Relaxed structures: amorphous C45B26N24Si5 at 2.987 g/cm³

A learned potential made each cell by melting and quenching, and DFT then relaxed it at 0 K.

A cell of the glass, at a fixed density (26 B, 45 C, 24 N and 5 Si atoms), relaxed in r2SCAN+rVV10:
100
Lattice="8.9697 0 0 0 8.9697 0 0 0 8.9697" pbc="T T T"
C 7.854 1.725 0.036
N 0.186 2.585 0.015
B 1.899 6.584 0.054
C 4.998 6.824 0.079
C 2.737 1.762 0.245
N 4.869 0.203 0.41
N 0.77 5.764 0.437
B 4.016 7.897 0.626
N 7.147 4.292 0.758
C 7.062 7.727 0.757
C 2.51 7.837 0.781
C 6.119 6.79 1.006
B 0.872 2.344 1.26
C 7.776 1.12 1.482
C 4.046 4.401 1.484
B 0.121 6.448 1.521
C 2.362 2.499 1.59
B 5.238 0.979 1.707
N 0.195 7.915 1.668
B 1.541 8.351 1.803
C 7.813 8.475 1.769
N 6.512 1.562 1.966
C 2.855 3.863 1.978
B 7.137 4.957 2.134
C 4.599 5.469 2.22
C 5.948 6.038 2.22
C 0.004 1.695 2.286
N 8.356 5.696 2.4
N 4.283 1.311 2.719
N 1.922 0.194 2.944
B 2.801 1.512 2.857
C 2.099 4.602 2.93
C 8.901 3.095 3.048
C 3.844 6.276 3.04
C 7.052 8.205 3.056
C 6.683 2.115 3.3
C 2.529 5.95 3.272
C 5.996 7.127 3.297
B 0.579 0.762 3.352
C 7.551 3.272 3.443
C 0.827 4.159 3.412
C 4.573 7.331 3.726
B 8.034 5.735 3.849
C 7.046 4.484 3.913
Si 5.033 2.206 3.971
C 1.842 6.922 4.042
C 7.296 7.113 4.065
C 2.428 8.314 4.23
Si 7.045 0.527 4.322
C 2.506 1.775 4.45
N 4.666 3.775 4.543
C 3.914 8.237 4.548
N 8.824 0.496 4.576
C 0.429 5 4.616
B 5.769 4.698 4.741
C 0.966 6.318 4.879
C 2.143 0.531 5.114
B 3.453 3.987 5.24
N 5.67 1.093 5.331
N 7.207 7.817 5.302
C 2.689 2.696 5.441
N 5.677 5.743 5.7
B 8.56 8.312 5.742
B 4.588 0.095 5.899
B 0.137 1.351 5.889
N 8.736 2.774 5.942
B 0.275 4.111 5.861
N 3.101 5.119 5.974
C 0.634 7.141 6.075
B 6.418 6.963 6.228
C 6.146 2.062 6.338
C 1.774 0.796 6.429
B 7.425 2.901 6.513
Si 4.282 6.173 6.628
N 8.388 0.44 6.736
C 2.556 2.008 6.745
N 5.076 7.852 6.779
C 4.004 1.318 7.026
B 8.807 6.22 7.039
C 1.72 7.468 7.033
N 0.566 4.85 7.12
C 5.108 2.272 7.166
B 2.215 5.013 7.169
C 7.418 6.678 7.541
C 1.877 8.763 7.464
N 7.252 3.845 7.596
N 2.445 6.415 7.684
B 7.844 0.455 7.995
C 2.47 2.666 8.067
N 2.787 3.949 8.179
B 5.561 8.119 8.19
Si 6.571 5.278 8.323
N 4.822 5.511 8.272
C 7.157 8.069 8.321
N 5.153 2.81 8.519
B 4.188 1.377 8.688
Si 8.843 4.268 8.686
B 2.274 0.211 8.858
B 6.721 2.987 8.867
B 4.205 4.154 8.903

A cell of the glass, at a fixed density (26 B, 45 C, 24 N and 5 Si atoms), relaxed in r2SCAN+rVV10:
100
Lattice="8.9697 0 0 0 8.9697 0 0 0 8.9697" pbc="T T T"
B 3.08 8.915 0.134
C 8.75 0.29 0.218
N 3.018 5.131 0.169
N 2.392 7.6 0.357
N 4.425 0.264 0.674
N 7.348 6.231 0.71
B 6.164 3.755 0.85
B 1.508 2.265 0.853
N 5.262 4.827 1.149
C 6.621 0.862 1.172
N 0.735 5.621 1.234
C 0.576 1.017 1.275
C 5.177 1.101 1.348
Si 5.732 6.427 1.275
B 3.831 4.654 1.527
B 8.378 5.975 1.592
Si 1.994 6.59 1.8
C 7.282 1.907 1.966
C 8.632 2.027 2.015
C 2.425 2.477 2.127
C 6.329 2.997 2.264
C 3.707 3.239 2.304
B 1.469 0.269 2.391
C 4.926 2.262 2.366
N 3.359 5.775 2.402
B 7.17 0.131 2.465
N 2.496 1.116 2.856
C 0.148 3.081 2.871
C 1.484 3.197 3.023
N 8.092 6.267 2.986
B 5.455 7.556 2.974
N 1.341 7.832 2.95
Si 8.47 7.875 3.276
C 6.792 3.913 3.442
N 6.218 8.676 3.451
C 3.831 5.849 3.737
C 8.187 3.63 3.808
B 7.17 5.568 3.771
C 3.395 0.908 3.895
C 4.485 1.947 3.885
C 3.682 3.387 3.924
N 4.534 7.092 3.893
C 2.182 3.485 4.268
B 1.94 7.434 4.338
C 4.585 4.551 4.554
C 5.999 3.803 4.723
C 2.637 6.047 4.665
C 3.161 8.835 4.835
N 0.356 1.503 4.894
C 1.797 4.828 4.851
B 6.636 8.768 4.9
B 5.56 2.284 5.022
N 8.263 8.187 5.013
C 8.423 4.079 5.096
B 0.481 0.144 5.181
B 1.496 2.375 5.241
C 4.216 7.752 5.18
N 6.766 1.281 5.397
C 7.017 5.946 5.359
C 0.606 4.86 5.498
C 1.803 8.451 5.466
B 8.131 1.79 5.684
C 7.09 4.446 5.737
C 3.494 6.469 5.837
C 4.566 5.425 5.875
C 5.561 7.933 5.863
B 8.158 6.931 6.014
C 5.793 6.413 6.056
N 4.883 2.262 6.433
C 0.304 5.886 6.531
N 1.844 2.414 6.605
B 6.066 1.315 6.801
B 2.185 8.205 7.016
N 8.374 2.105 7.069
C 2.85 6.743 7.097
Si 3.353 1.937 7.229
N 4.716 4.774 7.232
C 5.676 8.785 7.159
B 7.249 4.387 7.343
C 1.472 6.204 7.433
B 0.705 2.478 7.527
B 5.174 3.308 7.553
B 5.73 5.977 7.593
C 7.9 7.662 7.588
N 8.505 5.138 7.677
N 2.932 0.365 7.779
C 7.147 1.953 7.88
C 6.93 8.59 7.855
B 3.721 4.295 8.249
B 7.41 6.087 8.228
C 1.298 7.533 8.205
C 6.58 3.319 8.347
N 3.918 2.928 8.464
B 3.428 6.529 8.549
C 0.06 8.15 8.457
B 4.98 8.377 8.457
Si 1.152 4.877 8.699
N 4.915 6.937 8.678
C 7.353 0.711 8.825
N 1.059 3.124 8.799

A cell of the glass, at a fixed density (26 B, 45 C, 24 N and 5 Si atoms), relaxed in r2SCAN+rVV10:
100
Lattice="8.9697 0 0 0 8.9697 0 0 0 8.9697" pbc="T T T"
N 6.14 4.014 0.004
N 3.67 5.191 0.063
B 0.644 6.286 0.083
B 3.242 8.178 0.195
C 3.277 0.759 0.309
Si 3.283 3.514 0.326
B 1.731 1.551 0.388
C 0.912 4.082 0.558
B 8.172 1.182 0.806
N 4.439 7.518 0.767
B 0.553 8.361 0.77
C 5.829 1.066 1.037
C 1.661 2.977 1.045
B 4.287 6.056 0.985
B 6.791 4.221 1.071
N 0.621 0.818 1.207
C 1.153 5.36 1.151
B 7.419 6.975 1.387
C 4.425 0.894 1.511
N 4.265 3.22 1.74
N 8.65 7.593 1.65
C 6.992 1.48 1.766
B 4.341 8.346 2.127
C 7.41 4.804 2.309
C 1.908 5.465 2.338
C 4.35 2.032 2.444
N 4.489 5.689 2.378
B 1.749 3.083 2.518
N 2.997 7.88 2.61
B 0.993 0.89 2.706
B 4.407 4.266 2.67
C 7.02 6.182 2.766
B 3.044 6.411 2.937
B 0.252 7.553 3.005
C 7.276 1.899 3.105
C 8.319 4.222 3.146
N 2.008 4.337 3.083
N 5.322 7.958 3.143
N 1.807 1.911 3.293
B 5.491 6.467 3.319
C 8.334 2.796 3.473
N 0.796 8.767 3.54
C 4.557 2.227 3.785
N 4.288 3.689 3.999
C 0.61 6.364 3.955
C 7.939 6.548 3.977
Si 2.438 8.487 4.113
C 8.773 5.192 4.2
B 5.584 8.776 4.206
B 2.764 4.391 4.358
C 3.284 5.998 4.572
B 2.335 2.04 4.655
C 4.688 1.075 4.84
N 8.664 2.503 4.808
N 6.453 4.136 4.835
N 4.817 5.97 4.799
Si 6.909 2.497 5
C 7.823 7.586 5.025
B 5.063 4.416 5.082
C 6.808 8.503 5.07
C 3.182 0.832 5.211
N 2.155 3.343 5.324
C 1.074 6.879 5.365
C 2.564 7.113 5.398
C 8.836 4.741 5.593
B 0.569 3.328 5.733
C 0.09 7.836 5.772
B 7.288 4.635 5.963
C 6.814 0.485 6.086
C 5.595 1.237 6.117
B 5.345 6.412 6.168
N 4.467 4.034 6.43
C 0.279 0.075 6.542
B 2.978 3.738 6.606
B 0.795 5.507 6.615
C 2.917 0.348 6.651
N 6.617 5.834 6.661
C 3.135 7.782 6.742
N 7.092 3.12 6.784
C 1.455 0.707 6.926
C 7.974 0.744 6.938
N 4.632 7.388 6.975
N 2.182 5.031 7.057
C 7.986 2.24 7.399
C 0.365 2.896 7.396
C 5.132 1.542 7.549
Si 5.562 3.364 7.531
C 3.657 1.264 7.748
C 2.869 2.565 7.683
C 1.463 1.933 7.77
B 7.384 6.074 7.859
C 8.837 5.514 7.961
B 2.786 5.8 8.052
C 2.497 7.359 8.121
C 0.27 4.102 8.295
C 7.554 1.084 8.36
Si 5.58 7.879 8.423
C 6.064 0.787 8.565
N 1.134 7.627 8.72
N 6.886 6.92 8.95

A cell of the glass, at a fixed density (26 B, 45 C, 24 N and 5 Si atoms), relaxed in r2SCAN+rVV10:
100
Lattice="8.9697 0 0 0 8.9697 0 0 0 8.9697" pbc="T T T"
C 3.531 1.552 0.219
C 3.263 0.213 0.312
B 5.528 3.266 0.297
N 2.975 4.728 0.261
Si 8.294 7.589 0.362
N 8.473 0.271 0.523
B 8.225 3.46 0.515
C 5.531 4.893 0.47
B 1.948 7.384 0.623
C 6.922 2.56 0.758
C 6.707 5.548 0.881
N 6.644 6.979 0.981
B 0.396 5.518 1.136
C 4.498 2.226 1.191
B 3.989 5.483 1.217
N 0.427 2.703 1.298
Si 2.119 3.468 1.28
C 7.912 4.866 1.315
N 0.672 7.04 1.334
C 3.267 6.993 1.442
C 3.831 8.434 1.38
B 8.924 0.949 1.776
C 5.437 1.327 1.912
C 5.092 8.936 2.086
C 6.755 2.021 2.288
N 1.255 4.706 2.253
N 1.113 0.257 2.446
C 3.58 2.73 2.448
Si 5.885 7.363 2.518
B 0.367 3.456 2.644
N 7.768 1.093 2.71
C 7.741 4.356 2.745
C 4.424 5.049 2.712
B 1.139 7.735 2.701
B 3.64 0.064 2.892
C 2.627 6.803 2.854
B 1.679 1.323 3.184
C 7.008 3.239 3.303
C 4.215 3.821 3.271
B 2.022 5.399 3.326
N 7.318 7.64 3.325
C 3.236 1.496 3.395
N 5.187 6.051 3.421
N 0.941 2.513 3.579
C 8.192 6.728 3.68
C 3.05 7.843 3.699
C 7.971 5.294 3.818
B 7.588 0.109 3.851
C 0.432 7.299 4.119
C 7.224 3.34 4.733
N 2.14 4.867 4.653
C 8.892 8.656 4.722
C 3.702 1.382 4.803
B 4.473 3.681 4.786
N 6.496 0.486 4.899
B 0.72 2.136 4.903
B 5.48 6.002 4.927
C 7.897 4.666 5.052
C 2.785 8.011 5.055
N 0.677 0.755 5.278
N 4.356 2.368 5.449
C 3.498 0.152 5.524
B 0.674 6.762 5.64
N 6.287 7.021 5.607
B 5.852 8.383 5.578
C 4.65 4.929 5.698
B 3.018 5.5 5.721
Si 6.864 1.911 5.812
B 1.601 4.148 5.77
N 0.772 3.054 5.948
C 2.272 7.008 6.015
N 8.674 8.01 6.041
C 8.55 5.473 6.212
B 7.621 6.964 6.457
C 4.411 8.675 6.531
B 0.201 0.314 6.687
C 5.171 2.138 6.707
N 2.431 4.663 6.943
N 8.077 1.463 7.059
C 4.964 4.557 7.109
B 0.208 2.61 7.246
C 4.063 7.5 7.287
B 5.112 0.727 7.397
C 2.652 7.182 7.499
C 5.153 3.273 7.63
C 8.826 4.928 7.567
C 1.272 0.444 7.86
C 1.45 1.829 7.94
N 7.517 7.202 7.901
N 8.419 3.722 7.977
B 3.15 3.828 7.988
C 5.022 6.831 7.951
B 2.114 5.649 8.093
C 5.113 5.506 8.163
N 5.997 0.178 8.341
C 2.679 2.371 8.381
N 0.646 5.601 8.5
B 6.218 7.663 8.466
C 2.205 8.486 8.476
Si 7.333 1.17 8.65

A cell of the glass, at a fixed density (26 B, 45 C, 24 N and 5 Si atoms), relaxed in r2SCAN+rVV10:
100
Lattice="8.9697 0 0 0 8.9697 0 0 0 8.9697" pbc="T T T"
N 4.385 7.058 0.094
N 5.897 8.747 0.068
N 3.318 0.712 0.182
N 0.271 3.689 0.176
B 5.78 7.444 0.49
C 1.65 7.631 0.548
Si 6.713 1.072 0.686
B 3.211 2.135 0.725
C 4.642 2.648 0.89
C 3.678 4.808 0.916
C 2.02 6.33 0.938
B 0.363 0.531 0.992
C 6.7 4.464 1.039
B 7.687 5.99 1.056
C 3.61 6.344 1.19
N 6.741 7.035 1.446
B 2.743 0.463 1.629
N 5.531 1.775 1.586
Si 8.398 3.951 1.596
C 1.368 8.503 1.562
C 4.391 3.864 1.74
N 8.068 0.636 1.762
C 2.389 2.027 2.134
C 5.733 4.284 2.085
N 8.792 5.58 2.162
C 1.276 6.165 2.343
B 4.166 7.263 2.545
N 3.83 8.803 2.467
Si 7.184 8.12 2.672
B 5.046 1.007 2.756
C 1.249 7.665 2.751
N 8.739 2.87 2.868
B 3.504 3.165 2.901
B 8.308 1.531 3.011
N 6.161 0.295 3.388
Si 1.422 2.844 3.44
C 5.979 4.053 3.409
N 4.343 2.124 3.646
B 8.248 5.65 3.704
N 4.93 6.79 3.663
B 1.891 5.546 3.779
N 7.511 6.994 3.886
C 1.599 8.236 3.919
Si 2.965 0.614 4.003
C 2.638 4.102 3.951
B 6.249 6.317 4.004
C 5.334 3.001 4.125
C 6.95 4.712 4.211
N 8.348 0.904 4.286
N 0.498 5.413 4.448
B 6.971 0.581 4.544
C 2.72 6.488 4.9
N 1.674 1.855 4.969
B 4.191 7.22 4.986
N 3.958 8.774 5.085
C 5.962 2.942 5.327
C 3.026 3.769 5.376
C 7.01 3.899 5.403
B 1.422 7.815 5.375
B 0.292 1.237 5.467
B 0.72 5.478 5.825
C 2.502 2.617 5.884
C 6.484 0.266 5.982
B 4.886 0.316 6.088
C 1.929 6.436 6.105
B 8.241 3.639 6.264
C 0.699 8.926 6.309
N 5.428 2.144 6.385
N 8.421 2.176 6.445
B 4.078 4.208 6.419
C 5.052 6.687 6.358
C 7.192 8.123 6.474
B 6.805 1.563 6.849
N 0.198 4.584 6.784
C 4.996 5.309 6.772
C 6.436 7.031 6.795
C 8.542 8.116 6.872
C 3.082 2.225 7.249
C 4.482 2.876 7.261
N 4.089 8.854 7.345
C 2.38 6.685 7.509
C 1.508 0.21 7.611
C 6.992 6.089 7.649
B 3.918 7.198 7.572
C 2.913 0.737 7.694
C 6.073 5.054 7.661
B 8.527 1.787 7.848
C 8.95 7.347 7.936
C 1.458 7.767 8.138
B 0.45 4.925 8.215
N 7.213 1.754 8.254
N 2.554 3.007 8.545
C 1.92 5.532 8.542
C 8.218 6.211 8.455
C 0.718 1.154 8.598
C 5.136 3.149 8.576
C 6.068 4.114 8.689
C 2.873 4.432 8.842
B 4.502 8.854 8.76
B 1.177 2.634 8.912
